Relaxed surfaces of Pd3Se8 (P1)

Miller indices refer to the conventional cell with roughly a = 8.2 Å, b = 8.2 Å, c = 17.2 Å, alpha = 90.0°, beta = 90.0°, gamma = 91.3°. A slab's termination, or an adsorbate's site, needn't be the most stable one. Unless it was free, the lattice is the bulk crystal's, which may come from another functional.

A (001) slab (12 Pd and 32 Se atoms), relaxed in r2SCAN with the first 24 atoms held:
44
Lattice="8.2461 0 0 0.1931 8.2534 0 0 0 28.5778" pbc="T T F"
Se 3.428 0.011 5.922
Se 4.427 3.212 5.923
Se 7.647 4.137 5.923
Se 0.4 7.34 5.923
Pd 1.366 1.102 6.687
Pd 5.468 1.123 6.688
Pd 5.584 5.229 6.682
Pd 1.441 5.25 6.684
Se 7.538 2.233 7.367
Se 2.52 3.15 7.363
Se 3.512 6.358 7.362
Se 6.739 7.274 7.364
Se 1.3 0.165 9.919
Se 4.52 1.091 9.923
Se 0.507 5.206 9.937
Se 5.52 4.295 9.969
Pd 3.569 7.294 10.612
Pd 7.672 7.31 10.617
Pd 3.452 3.178 10.661
Pd 7.592 3.168 10.668
Se 6.42 1.139 11.375
Se 1.414 2.039 11.4
Se 2.409 5.283 11.386
Se 5.627 6.212 11.394
Se 8.049 4.3 13.662
Se 4.406 3.466 14.284
Se 7.44 7.872 14.653
Se 6.605 2.916 14.874
Se 0.485 6.002 15.152
Se 3.76 7.043 15.257
Se 3.633 4.819 16.024
Se 5.674 7.958 16.228
Se 2.691 1.291 18.694
Se 5.936 2.217 18.739
Se 6.927 5.399 18.742
Se 1.879 6.32 18.74
Pd 0.641 0.175 19.432
Pd 4.768 0.169 19.395
Pd 4.859 4.304 19.436
Pd 0.739 4.291 19.471
Se 7.838 2.263 20.19
Se 2.817 3.18 20.163
Se 3.809 6.405 20.15
Se 7.027 7.322 20.163

A (001) slab with H added as an adsorbate (1 H, 12 Pd and 32 Se atoms, net moment 0.4 μB), relaxed in r2SCAN with the first 20 atoms held:
45
Lattice="8.2461 0 0 0.1931 8.2534 0 0 0 28.5778" pbc="T T F"
Se 7.838 2.263 5.888
Se 2.817 3.18 5.914
Se 3.809 6.405 5.927
Se 7.027 7.322 5.914
Pd 0.641 0.175 6.646
Pd 0.739 4.291 6.606
Pd 4.859 4.304 6.642
Pd 4.768 0.169 6.682
Se 5.936 2.217 7.339
Se 6.927 5.399 7.336
Se 1.879 6.32 7.338
Se 2.691 1.291 7.384
Se 5.674 7.958 9.85
Se 3.633 4.819 10.054
Se 3.76 7.043 10.82
Se 0.485 6.002 10.926
Se 6.605 2.916 11.204
Se 7.44 7.872 11.425
Se 4.406 3.466 11.794
Se 8.049 4.3 12.416
Se 1.396 2 14.617
Se 6.394 1.093 14.661
Se 2.377 5.247 14.677
Se 5.604 6.168 14.69
Pd 3.424 3.146 15.388
Pd 7.573 3.119 15.382
Pd 3.54 7.264 15.504
Pd 7.645 7.272 15.454
Se 1.252 0.165 16.132
Se 4.523 1.083 16.134
Se 5.501 4.249 16.088
Se 0.489 5.163 16.118
H 3.56 6.745 17.242
Se 7.534 2.12 18.592
Se 2.529 3.035 18.584
Se 6.756 7.165 18.584
Se 3.509 6.203 18.807
Pd 1.38 5.124 19.229
Pd 5.604 5.074 19.238
Pd 1.353 0.995 19.266
Pd 5.471 1.017 19.263
Se 7.638 3.99 20.041
Se 4.411 3.087 20.058
Se 0.365 7.242 20.055
Se 3.615 8.242 20.082

A (001) slab with H added as an adsorbate (1 H, 12 Pd and 32 Se atoms, net moment 1 μB), relaxed in r2SCAN with the first 20 atoms held:
45
Lattice="8.2461 0 0 0.1931 8.2534 0 0 0 28.5778" pbc="T T F"
Se 7.838 2.263 5.888
Se 2.817 3.18 5.914
Se 3.809 6.405 5.927
Se 7.027 7.322 5.914
Pd 0.641 0.175 6.646
Pd 0.739 4.291 6.606
Pd 4.859 4.304 6.642
Pd 4.768 0.169 6.682
Se 5.936 2.217 7.339
Se 6.927 5.399 7.336
Se 1.879 6.32 7.338
Se 2.691 1.291 7.384
Se 5.674 7.958 9.85
Se 3.633 4.819 10.054
Se 3.76 7.043 10.82
Se 0.485 6.002 10.926
Se 6.605 2.916 11.204
Se 7.44 7.872 11.425
Se 4.406 3.466 11.794
Se 8.049 4.3 12.416
Se 1.435 2.007 14.677
Se 2.459 5.255 14.664
Se 5.627 6.188 14.678
Se 6.39 1.11 14.778
Pd 7.607 3.124 15.421
Pd 3.453 3.164 15.492
Pd 7.67 7.279 15.464
Pd 3.591 7.248 15.556
Se 5.54 4.283 16.109
Se 0.533 5.179 16.073
Se 1.297 0.132 16.151
Se 4.52 1.076 16.292
Se 7.548 2.237 18.413
Se 6.699 7.11 18.432
Se 2.424 3.082 18.609
Se 3.4 6.261 18.572
Pd 5.349 1.046 18.943
Pd 1.269 1.006 19.192
Pd 5.496 5.131 19.206
Pd 1.333 5.167 19.268
Se 4.342 3.153 20.025
Se 7.546 4.022 19.991
Se 0.276 7.267 19.961
Se 3.481 8.16 19.98
H 5.894 0.92 20.355

A (001) slab with H added as an adsorbate (1 H, 12 Pd and 32 Se atoms), relaxed in r2SCAN with the first 24 atoms held:
45
Lattice="8.2461 0 0 0.1931 8.2534 0 0 0 28.5778" pbc="T T F"
Se 3.428 0.011 5.922
Se 4.427 3.212 5.923
Se 7.647 4.137 5.923
Se 0.4 7.34 5.923
Pd 1.366 1.102 6.687
Pd 5.468 1.123 6.688
Pd 5.584 5.229 6.682
Pd 1.441 5.25 6.684
Se 7.538 2.233 7.367
Se 2.52 3.15 7.363
Se 3.512 6.358 7.362
Se 6.739 7.274 7.364
Se 1.3 0.165 9.919
Se 4.52 1.091 9.923
Se 0.507 5.206 9.937
Se 5.52 4.295 9.969
Pd 3.569 7.294 10.612
Pd 7.672 7.31 10.617
Pd 3.452 3.178 10.661
Pd 7.592 3.168 10.668
Se 6.42 1.139 11.375
Se 1.414 2.039 11.4
Se 2.409 5.283 11.386
Se 5.627 6.212 11.394
Se 8.051 4.288 13.657
Se 4.403 3.456 14.306
Se 7.483 7.895 14.596
Se 6.61 2.935 14.91
Se 0.487 6.006 15.136
Se 3.753 7.053 15.216
Se 3.622 4.842 16.02
Se 5.689 7.999 16.149
H 6.424 6.182 17.519
Se 2.293 1.306 18.53
Se 5.536 2.269 18.618
Se 1.52 6.388 18.58
Se 6.504 5.459 18.856
Pd 0.253 0.229 19.304
Pd 4.352 0.236 19.318
Pd 0.358 4.325 19.254
Pd 4.387 4.35 19.3
Se 2.385 3.199 19.963
Se 7.426 2.323 20.068
Se 3.358 6.486 20.085
Se 6.626 7.472 20.164

A (001) slab with H added as an adsorbate (1 H, 12 Pd and 32 Se atoms, net moment 1 μB), relaxed in r2SCAN with the first 24 atoms held:
45
Lattice="8.2461 0 0 0.1931 8.2534 0 0 0 28.5778" pbc="T T F"
Se 3.428 0.011 5.922
Se 4.427 3.212 5.923
Se 7.647 4.137 5.923
Se 0.4 7.34 5.923
Pd 1.366 1.102 6.687
Pd 5.468 1.123 6.688
Pd 5.584 5.229 6.682
Pd 1.441 5.25 6.684
Se 7.538 2.233 7.367
Se 2.52 3.15 7.363
Se 3.512 6.358 7.362
Se 6.739 7.274 7.364
Se 1.3 0.165 9.919
Se 4.52 1.091 9.923
Se 0.507 5.206 9.937
Se 5.52 4.295 9.969
Pd 3.569 7.294 10.612
Pd 7.672 7.31 10.617
Pd 3.452 3.178 10.661
Pd 7.592 3.168 10.668
Se 6.42 1.139 11.375
Se 1.414 2.039 11.4
Se 2.409 5.283 11.386
Se 5.627 6.212 11.394
Se 8.037 4.313 13.632
Se 4.389 3.448 14.102
Se 3.843 7.985 14.324
Se 7.593 7.898 14.661
Se 6.578 2.906 14.791
Se 0.5 5.959 15.186
Se 5.468 7.752 15.832
Se 3.408 4.298 16.056
H 2.949 2.981 16.55
Se 2.483 1.185 18.53
Se 5.723 2.112 18.534
Se 6.71 5.315 18.524
Se 1.684 6.24 18.539
Pd 0.427 0.082 19.244
Pd 4.561 0.073 19.224
Pd 0.531 4.203 19.243
Pd 4.645 4.211 19.221
Se 7.628 2.178 19.98
Se 2.601 3.097 19.97
Se 3.603 6.305 19.975
Se 6.819 7.223 19.971

A (001) slab with H added as an adsorbate (1 H, 12 Pd and 32 Se atoms, net moment 1 μB), relaxed in r2SCAN with the first 24 atoms held:
45
Lattice="8.2461 0 0 0.1931 8.2534 0 0 0 28.5778" pbc="T T F"
Se 3.428 0.011 5.922
Se 4.427 3.212 5.923
Se 7.647 4.137 5.923
Se 0.4 7.34 5.923
Pd 1.366 1.102 6.687
Pd 5.468 1.123 6.688
Pd 5.584 5.229 6.682
Pd 1.441 5.25 6.684
Se 7.538 2.233 7.367
Se 2.52 3.15 7.363
Se 3.512 6.358 7.362
Se 6.739 7.274 7.364
Se 1.3 0.165 9.919
Se 4.52 1.091 9.923
Se 0.507 5.206 9.937
Se 5.52 4.295 9.969
Pd 3.569 7.294 10.612
Pd 7.672 7.31 10.617
Pd 3.452 3.178 10.661
Pd 7.592 3.168 10.668
Se 6.42 1.139 11.375
Se 1.414 2.039 11.4
Se 2.409 5.283 11.386
Se 5.627 6.212 11.394
Se 8.076 4.327 13.668
Se 4.441 3.494 14.32
Se 7.51 7.902 14.678
Se 6.643 2.943 14.894
Se 0.539 6.015 15.158
Se 3.825 7.088 15.239
Se 3.685 4.877 16.045
Se 5.73 7.992 16.233
Se 7.152 5.353 18.483
Se 2.879 1.358 18.702
Se 6.163 2.239 18.697
Se 2.044 6.479 18.783
Pd 5.095 4.357 19.24
Pd 0.935 4.383 19.371
Pd 4.957 0.276 19.464
Pd 0.849 0.327 19.596
Se 3.04 3.3 20.092
Se 4.055 6.443 20.095
Se 8.038 2.438 20.188
Se 7.213 7.584 20.508
H 6.876 0.196 21.71

A (001) slab (12 Pd and 32 Se atoms), relaxed in r2SCAN with the first 24 atoms held:
44
Lattice="8.2461 0 0 0.1931 8.2534 0 0 0 28.5778" pbc="T T F"
Se 3.428 0.011 5.922
Se 4.427 3.212 5.923
Se 7.647 4.137 5.923
Se 0.4 7.34 5.923
Pd 1.366 1.102 6.687
Pd 5.468 1.123 6.688
Pd 5.584 5.229 6.682
Pd 1.441 5.25 6.684
Se 7.538 2.233 7.367
Se 2.52 3.15 7.363
Se 3.512 6.358 7.362
Se 6.739 7.274 7.364
Se 1.3 0.165 9.919
Se 4.52 1.091 9.923
Se 0.507 5.206 9.937
Se 5.52 4.295 9.969
Pd 3.569 7.294 10.612
Pd 7.672 7.31 10.617
Pd 3.452 3.178 10.661
Pd 7.592 3.168 10.668
Se 6.42 1.139 11.375
Se 1.414 2.039 11.4
Se 2.409 5.283 11.386
Se 5.627 6.212 11.394
Se 7.746 4.075 13.658
Se 3.766 0.499 14.185
Se 4.198 3.067 14.438
Se 7.51 7.81 14.568
Se 0.319 5.82 15.068
Se 6.592 2.753 15.165
Se 5.346 7.756 15.678
Se 3.022 3.922 16.115
Se 2.033 1.002 18.406
Se 5.278 1.922 18.436
Se 6.266 5.133 18.381
Se 1.237 6.053 18.417
Pd 4.192 4.031 19.064
Pd 8.33 4.012 19.114
Pd 4.302 8.139 19.112
Pd 8.42 8.147 19.13
Se 2.154 2.907 19.849
Se 3.157 6.114 19.845
Se 6.369 7.03 19.847
Se 7.191 1.991 19.874

A (001) slab with O2H added as an adsorbate (1 H, 2 O, 12 Pd and 32 Se atoms), relaxed in r2SCAN with the first 24 atoms held:
47
Lattice="8.2461 0 0 0.1931 8.2534 0 0 0 28.5778" pbc="T T F"
Se 3.428 0.011 5.922
Se 4.427 3.212 5.923
Se 7.647 4.137 5.923
Se 0.4 7.34 5.923
Pd 1.366 1.102 6.687
Pd 5.468 1.123 6.688
Pd 5.584 5.229 6.682
Pd 1.441 5.25 6.684
Se 7.538 2.233 7.367
Se 2.52 3.15 7.363
Se 3.512 6.358 7.362
Se 6.739 7.274 7.364
Se 1.3 0.165 9.919
Se 4.52 1.091 9.923
Se 0.507 5.206 9.937
Se 5.52 4.295 9.969
Pd 3.569 7.294 10.612
Pd 7.672 7.31 10.617
Pd 3.452 3.178 10.661
Pd 7.592 3.168 10.668
Se 6.42 1.139 11.375
Se 1.414 2.039 11.4
Se 2.409 5.283 11.386
Se 5.627 6.212 11.394
Se 8.047 4.297 13.676
Se 4.408 3.467 14.301
Se 7.443 7.867 14.669
Se 6.605 2.914 14.892
Se 0.483 5.993 15.169
Se 3.761 7.046 15.268
Se 3.636 4.823 16.039
Se 5.674 7.964 16.237
Se 2.638 1.272 18.735
Se 1.813 6.294 18.741
Se 5.885 2.183 18.77
Se 6.872 5.368 18.795
Pd 4.709 0.141 19.439
Pd 0.559 0.16 19.435
Pd 0.672 4.273 19.531
Pd 4.811 4.261 19.517
Se 2.725 3.164 20.178
Se 3.73 6.374 20.179
Se 6.968 7.305 20.195
Se 7.772 2.232 20.282
H 1.844 0.316 21.564
O 1.718 2.155 21.866
O 2.232 0.926 22.227

A (001) slab with O2H added as an adsorbate (1 H, 2 O, 12 Pd and 32 Se atoms, net moment 1 μB), relaxed in r2SCAN with the first 24 atoms held:
47
Lattice="8.2461 0 0 0.1931 8.2534 0 0 0 28.5778" pbc="T T F"
Se 3.428 0.011 5.922
Se 4.427 3.212 5.923
Se 7.647 4.137 5.923
Se 0.4 7.34 5.923
Pd 1.366 1.102 6.687
Pd 5.468 1.123 6.688
Pd 5.584 5.229 6.682
Pd 1.441 5.25 6.684
Se 7.538 2.233 7.367
Se 2.52 3.15 7.363
Se 3.512 6.358 7.362
Se 6.739 7.274 7.364
Se 1.3 0.165 9.919
Se 4.52 1.091 9.923
Se 0.507 5.206 9.937
Se 5.52 4.295 9.969
Pd 3.569 7.294 10.612
Pd 7.672 7.31 10.617
Pd 3.452 3.178 10.661
Pd 7.592 3.168 10.668
Se 6.42 1.139 11.375
Se 1.414 2.039 11.4
Se 2.409 5.283 11.386
Se 5.627 6.212 11.394
Se 8.031 4.315 13.669
Se 4.39 3.489 14.308
Se 7.424 7.887 14.672
Se 6.589 2.933 14.886
Se 0.469 6.013 15.16
Se 3.744 7.066 15.277
Se 3.62 4.844 16.048
Se 5.658 7.981 16.246
Se 2.652 1.328 18.741
Se 5.919 2.246 18.754
Se 6.906 5.427 18.776
Se 1.836 6.347 18.771
Pd 4.733 0.203 19.424
Pd 4.829 4.336 19.442
Pd 0.593 0.21 19.472
Pd 0.707 4.314 19.531
Se 2.8 3.221 20.197
Se 3.777 6.432 20.168
Se 6.981 7.35 20.204
Se 7.784 2.296 20.275
H 1.436 0.148 21.59
O 1.729 0.48 22.484
O 1.366 1.75 22.514

A (001) slab with O2H added as an adsorbate (1 H, 2 O, 12 Pd and 32 Se atoms), relaxed in r2SCAN with the first 20 atoms held:
47
Lattice="8.2461 0 0 0.1931 8.2534 0 0 0 28.5778" pbc="T T F"
Se 7.838 2.263 5.888
Se 2.817 3.18 5.914
Se 3.809 6.405 5.927
Se 7.027 7.322 5.914
Pd 0.641 0.175 6.646
Pd 0.739 4.291 6.606
Pd 4.859 4.304 6.642
Pd 4.768 0.169 6.682
Se 5.936 2.217 7.339
Se 6.927 5.399 7.336
Se 1.879 6.32 7.338
Se 2.691 1.291 7.384
Se 5.674 7.958 9.85
Se 3.633 4.819 10.054
Se 3.76 7.043 10.82
Se 0.485 6.002 10.926
Se 6.605 2.916 11.204
Se 7.44 7.872 11.425
Se 4.406 3.466 11.794
Se 8.049 4.3 12.416
Se 6.379 1.113 14.71
Se 1.376 2.017 14.68
Se 2.372 5.255 14.701
Se 5.586 6.182 14.692
Pd 7.555 3.134 15.431
Pd 3.412 3.152 15.437
Pd 3.529 7.265 15.475
Pd 7.632 7.281 15.462
Se 5.484 4.269 16.127
Se 0.466 5.178 16.145
Se 1.261 0.14 16.158
Se 4.48 1.062 16.165
Se 7.48 2.24 18.699
Se 2.458 3.154 18.733
Se 3.453 6.345 18.685
Se 6.697 7.275 18.717
Pd 5.541 5.199 19.35
Pd 1.296 1.106 19.423
Pd 5.41 1.12 19.381
Pd 1.392 5.238 19.432
Se 4.384 3.206 20.148
Se 0.353 7.313 20.14
Se 3.565 8.242 20.143
Se 7.585 4.13 20.224
H 5.728 6.31 21.489
O 7.56 6.168 21.826
O 6.324 6.632 22.204

A (001) slab with O2H added as an adsorbate (1 H, 2 O, 12 Pd and 32 Se atoms, net moment 1 μB), relaxed in r2SCAN with the first 20 atoms held:
47
Lattice="8.2461 0 0 0.1931 8.2534 0 0 0 28.5778" pbc="T T F"
Se 7.838 2.263 5.888
Se 2.817 3.18 5.914
Se 3.809 6.405 5.927
Se 7.027 7.322 5.914
Pd 0.641 0.175 6.646
Pd 0.739 4.291 6.606
Pd 4.859 4.304 6.642
Pd 4.768 0.169 6.682
Se 5.936 2.217 7.339
Se 6.927 5.399 7.336
Se 1.879 6.32 7.338
Se 2.691 1.291 7.384
Se 5.674 7.958 9.85
Se 3.633 4.819 10.054
Se 3.76 7.043 10.82
Se 0.485 6.002 10.926
Se 6.605 2.916 11.204
Se 7.44 7.872 11.425
Se 4.406 3.466 11.794
Se 8.049 4.3 12.416
Se 6.428 1.127 14.683
Se 1.422 2.028 14.65
Se 2.418 5.27 14.669
Se 5.634 6.2 14.665
Pd 3.458 3.166 15.404
Pd 7.602 3.151 15.401
Pd 3.577 7.279 15.449
Pd 7.678 7.297 15.445
Se 1.308 0.155 16.133
Se 4.527 1.077 16.135
Se 5.528 4.283 16.093
Se 0.517 5.194 16.12
Se 7.539 2.229 18.637
Se 2.514 3.144 18.664
Se 3.504 6.331 18.666
Se 6.748 7.248 18.669
Pd 1.367 1.084 19.307
Pd 5.469 1.102 19.32
Pd 5.587 5.194 19.337
Pd 1.43 5.233 19.37
Se 4.426 3.18 20.104
Se 0.408 7.339 20.106
Se 3.618 8.25 20.091
Se 7.645 4.097 20.151
H 5.545 6.012 21.44
O 5.862 6.288 22.347
O 7.127 5.914 22.396
